Relaxed structures from a DFT study of H2O2 adsorbed on Rh(111)

They can include metastable forms and reference structures, such as a clean host or a free molecule. Learned potentials proposed many of the starting structures, and made any amorphous part.

A slab (H2O2Rh64), relaxed in rev-vdW-DF2 with the first 32 atoms held:
68
Lattice="10.7803 0 0 -5.3901 9.336 0 0 0 22.5" pbc="T T F"
Rh 0 1.556 6
Rh 2.695 1.556 6
Rh 5.39 1.556 6
Rh 8.085 1.556 6
Rh -1.347 3.89 6
Rh 1.347 3.89 6
Rh 4.043 3.89 6
Rh 6.738 3.89 6
Rh -2.695 6.224 6
Rh 0 6.224 6
Rh 2.695 6.224 6
Rh 5.39 6.224 6
Rh -4.043 8.558 6
Rh -1.348 8.558 6
Rh 1.348 8.558 6
Rh 4.043 8.558 6
Rh 1.347 0.778 8.2
Rh 4.043 0.778 8.2
Rh 6.738 0.778 8.2
Rh 9.433 0.778 8.2
Rh 0 3.112 8.2
Rh 2.695 3.112 8.2
Rh 5.39 3.112 8.2
Rh 8.085 3.112 8.2
Rh -1.347 5.446 8.2
Rh 1.347 5.446 8.2
Rh 4.043 5.446 8.2
Rh 6.738 5.446 8.2
Rh -2.695 7.78 8.2
Rh 0 7.78 8.2
Rh 2.695 7.78 8.2
Rh 5.39 7.78 8.2
Rh 2.69 0.003 10.366
Rh 5.385 0.002 10.363
Rh 8.079 0.001 10.365
Rh 10.773 0.002 10.365
Rh 1.343 2.337 10.362
Rh 4.036 2.338 10.363
Rh 6.732 2.338 10.365
Rh 9.427 2.338 10.367
Rh -0.005 4.673 10.363
Rh 2.689 4.676 10.379
Rh 5.383 4.673 10.364
Rh 8.079 4.671 10.366
Rh -1.352 7.006 10.361
Rh 1.346 7.002 10.381
Rh 4.028 7 10.385
Rh 6.73 7.006 10.365
Rh -0.006 1.562 12.532
Rh 2.687 1.56 12.534
Rh 5.382 1.559 12.53
Rh 8.078 1.562 12.532
Rh -1.355 3.894 12.533
Rh 1.332 3.885 12.527
Rh 4.044 3.881 12.529
Rh 6.732 3.893 12.532
Rh -2.701 6.229 12.53
Rh -0.025 6.227 12.528
Rh 5.4 6.227 12.528
Rh -4.049 8.564 12.531
Rh -1.357 8.563 12.532
Rh 1.332 8.576 12.53
Rh 4.041 8.573 12.527
Rh 2.694 6.23 12.597
H 2.642 4.388 14.749
O 2.631 6.317 14.797
H 1.695 6.57 14.977
O 2.721 5.019 15.518

A slab (H2O2Rh64), relaxed in rev-vdW-DF2 with the first 32 atoms held:
68
Lattice="10.7803 0 0 -5.3901 9.336 0 0 0 22.5" pbc="T T F"
Rh 0 1.556 6
Rh 2.695 1.556 6
Rh 5.39 1.556 6
Rh 8.085 1.556 6
Rh -1.347 3.89 6
Rh 1.347 3.89 6
Rh 4.043 3.89 6
Rh 6.738 3.89 6
Rh -2.695 6.224 6
Rh 0 6.224 6
Rh 2.695 6.224 6
Rh 5.39 6.224 6
Rh -4.043 8.558 6
Rh -1.348 8.558 6
Rh 1.348 8.558 6
Rh 4.043 8.558 6
Rh 1.347 0.778 8.2
Rh 4.043 0.778 8.2
Rh 6.738 0.778 8.2
Rh 9.433 0.778 8.2
Rh 0 3.112 8.2
Rh 2.695 3.112 8.2
Rh 5.39 3.112 8.2
Rh 8.085 3.112 8.2
Rh -1.347 5.446 8.2
Rh 1.347 5.446 8.2
Rh 4.043 5.446 8.2
Rh 6.738 5.446 8.2
Rh -2.695 7.78 8.2
Rh 0 7.78 8.2
Rh 2.695 7.78 8.2
Rh 5.39 7.78 8.2
Rh -0.003 0.003 10.348
Rh 1.351 2.339 10.357
Rh 4.044 2.33 10.364
Rh 6.738 2.325 10.359
Rh 9.429 2.335 10.358
Rh -0.002 4.673 10.363
Rh 2.693 4.692 10.394
Rh 5.386 4.673 10.355
Rh 8.078 4.67 10.363
Rh -4.049 7.011 10.368
Rh -1.353 7.001 10.361
Rh 1.345 7.003 10.358
Rh 4.034 7.007 10.377
Rh -2.709 9.328 10.39
Rh 0.015 9.321 10.401
Rh 2.706 9.321 10.41
Rh -0.003 1.618 12.51
Rh 2.704 1.571 12.526
Rh 5.393 1.555 12.533
Rh 8.073 1.586 12.532
Rh -1.363 3.893 12.527
Rh 1.346 3.888 12.524
Rh 4.036 3.891 12.53
Rh 6.727 3.882 12.528
Rh -2.704 6.213 12.53
Rh -0.054 6.206 12.517
Rh 5.4 6.166 12.504
Rh -1.375 8.563 12.532
Rh 2.666 6.221 12.605
Rh 1.331 8.544 12.602
Rh -4.042 8.585 12.593
Rh 4.094 8.605 12.555
O 1.959 7.372 14.227
O 5.405 8.547 14.226
H 5.455 7.667 14.657
H 2.685 7.825 14.704

A slab (H2O2Rh64), relaxed in rev-vdW-DF2 with the first 32 atoms held:
68
Lattice="10.7803 0 0 -5.3901 9.336 0 0 0 22.5" pbc="T T F"
Rh 0 1.556 6
Rh 2.695 1.556 6
Rh 5.39 1.556 6
Rh 8.085 1.556 6
Rh -1.347 3.89 6
Rh 1.347 3.89 6
Rh 4.043 3.89 6
Rh 6.738 3.89 6
Rh -2.695 6.224 6
Rh 0 6.224 6
Rh 2.695 6.224 6
Rh 5.39 6.224 6
Rh -4.043 8.558 6
Rh -1.348 8.558 6
Rh 1.348 8.558 6
Rh 4.043 8.558 6
Rh 1.347 0.778 8.2
Rh 4.043 0.778 8.2
Rh 6.738 0.778 8.2
Rh 9.433 0.778 8.2
Rh 0 3.112 8.2
Rh 2.695 3.112 8.2
Rh 5.39 3.112 8.2
Rh 8.085 3.112 8.2
Rh -1.347 5.446 8.2
Rh 1.347 5.446 8.2
Rh 4.043 5.446 8.2
Rh 6.738 5.446 8.2
Rh -2.695 7.78 8.2
Rh 0 7.78 8.2
Rh 2.695 7.78 8.2
Rh 5.39 7.78 8.2
Rh 2.691 0.005 10.365
Rh 5.385 0.01 10.382
Rh 8.077 0.004 10.363
Rh 10.774 0.003 10.366
Rh 1.344 2.337 10.365
Rh 4.045 2.333 10.384
Rh 6.729 2.334 10.38
Rh 9.426 2.338 10.362
Rh -0.005 4.671 10.366
Rh 2.691 4.669 10.364
Rh 5.384 4.67 10.363
Rh 8.08 4.67 10.364
Rh -1.353 7.005 10.363
Rh 1.341 7.005 10.362
Rh 4.037 7.006 10.366
Rh 6.732 7.006 10.366
Rh -0.01 1.561 12.531
Rh 2.671 1.559 12.53
Rh 8.094 1.558 12.528
Rh -1.355 3.894 12.534
Rh 1.337 3.896 12.531
Rh 4.027 3.911 12.528
Rh 6.735 3.906 12.528
Rh -2.703 6.229 12.532
Rh -0.008 6.228 12.532
Rh 2.685 6.23 12.53
Rh 5.383 6.23 12.531
Rh 1.35 8.549 12.528
Rh -4.051 8.562 12.531
Rh -1.361 8.551 12.527
Rh 4.035 8.562 12.533
Rh 5.378 1.562 12.595
H 7.006 2.407 14.749
O 5.306 1.496 14.799
H 5.506 0.55 14.992
O 6.414 2.178 15.519
